Relaxed surfaces of RuFeMn2 (I4/mmm)

Miller indices refer to the conventional cell with roughly a = 3.8 Å, c = 7.5 Å. A slab's termination, or an adsorbate's site, needn't be the most stable one. Unless it was free, the lattice is the bulk crystal's, which may come from another functional.

A (112) slab (10 Fe, 20 Mn and 10 Ru atoms), relaxed in r2SCAN:
40
Lattice="5.1988 0 0 -0.2782 9.299 0 0 0 23.0439" pbc="T T F"
Mn 4.09 0.744 7.089
Mn 1.504 0.8 7.088
Mn 1.365 5.45 7.088
Mn 3.951 5.393 7.089
Fe 0.119 3.096 7.196
Fe -0.02 7.746 7.196
Ru 2.736 3.074 7.331
Ru 2.597 7.724 7.331
Ru 0.191 1.754 9.291
Mn 1.425 4.08 9.333
Ru 0.052 6.404 9.291
Mn 1.286 8.73 9.333
Fe 2.804 1.733 9.377
Mn 4.025 4.077 9.374
Fe 2.665 6.382 9.377
Mn 3.886 8.727 9.374
Fe 0.278 0.302 11.522
Ru 2.878 0.302 11.522
Mn 1.482 2.624 11.541
Mn 4.134 2.63 11.503
Fe 0.139 4.952 11.522
Ru 2.738 4.952 11.522
Mn 1.343 7.273 11.541
Mn 3.995 7.28 11.503
Mn 1.591 1.177 13.67
Mn 4.191 1.174 13.711
Fe 2.812 3.522 13.667
Mn 1.452 5.826 13.67
Mn 4.052 5.824 13.711
Fe 2.673 8.171 13.667
Ru 0.226 3.5 13.753
Ru 0.087 8.149 13.753
Ru 2.88 2.18 15.713
Ru 2.741 6.829 15.713
Fe 0.298 2.158 15.848
Fe 0.159 6.807 15.848
Mn 1.526 4.511 15.955
Mn 4.112 4.454 15.956
Mn 3.973 9.104 15.956
Mn 1.387 9.16 15.955

A (100) slab (6 Fe, 12 Mn and 6 Ru atoms), relaxed in r2SCAN:
24
Lattice="3.7732 0 0 0 7.7151 0 0 0 23.361" pbc="T T F"
Mn 0 1.988 7.086
Mn 0 5.727 7.086
Fe 1.887 0 7.342
Ru 1.887 3.858 7.256
Ru 0 0 8.9
Mn 1.887 1.964 8.978
Fe 0 3.858 9.02
Mn 1.887 5.751 8.978
Fe 1.887 0 10.77
Mn 0 1.905 10.786
Ru 1.887 3.858 10.794
Mn 0 5.81 10.786
Ru 0 0 12.567
Mn 1.887 1.953 12.577
Fe 0 3.858 12.591
Mn 1.887 5.762 12.577
Fe 1.887 0 14.337
Mn 0 1.895 14.383
Mn 0 5.82 14.383
Ru 1.887 3.858 14.464
Fe 0 3.858 16.022
Ru 0 0 16.1
Mn 1.887 1.866 16.275
Mn 1.887 5.849 16.275

A (213) slab (16 Fe, 32 Mn and 16 Ru atoms), relaxed in r2SCAN:
64
Lattice="8.3509 0 0 -1.878 9.1117 0 0 0 25.3658" pbc="T T F"
Fe 7.404 1.453 7.317
Mn -0.371 3.957 7.425
Mn -1.348 8.263 7.538
Ru 1.389 1.777 7.982
Ru 0.557 6.3 8.005
Mn 2.216 4.214 8.096
Mn 1.238 8.801 8.107
Fe 3.976 2.202 8.501
Fe 2.954 6.749 8.533
Mn 4.76 4.735 8.694
Mn 5.662 0.127 8.807
Ru 6.377 2.644 9.186
Ru 5.374 7.187 9.289
Mn 8.137 0.53 9.646
Mn 7.174 5.165 9.566
Fe 0.536 3.025 9.919
Fe -0.384 7.586 9.959
Mn 2.289 0.915 10.272
Mn 1.329 5.471 10.274
Ru 3.09 3.402 10.522
Ru 2.154 7.969 10.554
Mn 3.801 5.885 10.946
Mn 4.757 1.345 10.973
Fe 5.497 3.889 11.292
Fe 4.567 8.437 11.329
Mn 7.2 1.847 11.616
Mn 6.265 6.394 11.618
Ru -0.401 4.309 11.979
Ru -1.321 8.875 12.021
Mn 1.372 2.25 12.355
Mn 0.427 6.812 12.359
Fe 3.069 0.176 12.699
Fe 2.119 4.725 12.667
Mn 3.815 2.651 13.01
Mn 2.882 7.201 13.007
Ru 4.631 5.138 13.345
Ru 5.588 0.592 13.386
Mn 6.339 3.054 13.749
Mn 5.396 7.619 13.747
Fe 7.093 5.576 14.037
Fe 8.041 1.012 14.073
Mn 0.43 3.556 14.393
Mn -0.492 8.128 14.419
Ru 2.097 1.499 14.843
Ru 1.155 6.044 14.811
Mn 2.899 3.986 15.094
Mn 1.981 8.542 15.092
Fe 4.652 1.876 15.446
Fe 3.694 6.426 15.406
Mn 5.401 4.371 15.72
Mn 4.486 8.848 15.799
Ru 6.287 6.826 16.077
Ru 7.162 2.257 16.179
Mn -0.475 4.774 16.559
Mn 0.427 0.167 16.671
Fe 0.355 7.264 16.832
Fe 1.211 2.7 16.865
Mn 2.971 0.687 17.27
Mn 2.071 5.212 17.259
Ru 3.799 3.125 17.383
Ru 2.752 7.713 17.361
Mn 4.658 5.75 17.828
Mn 5.558 0.944 17.94
Fe 6.135 3.447 18.05
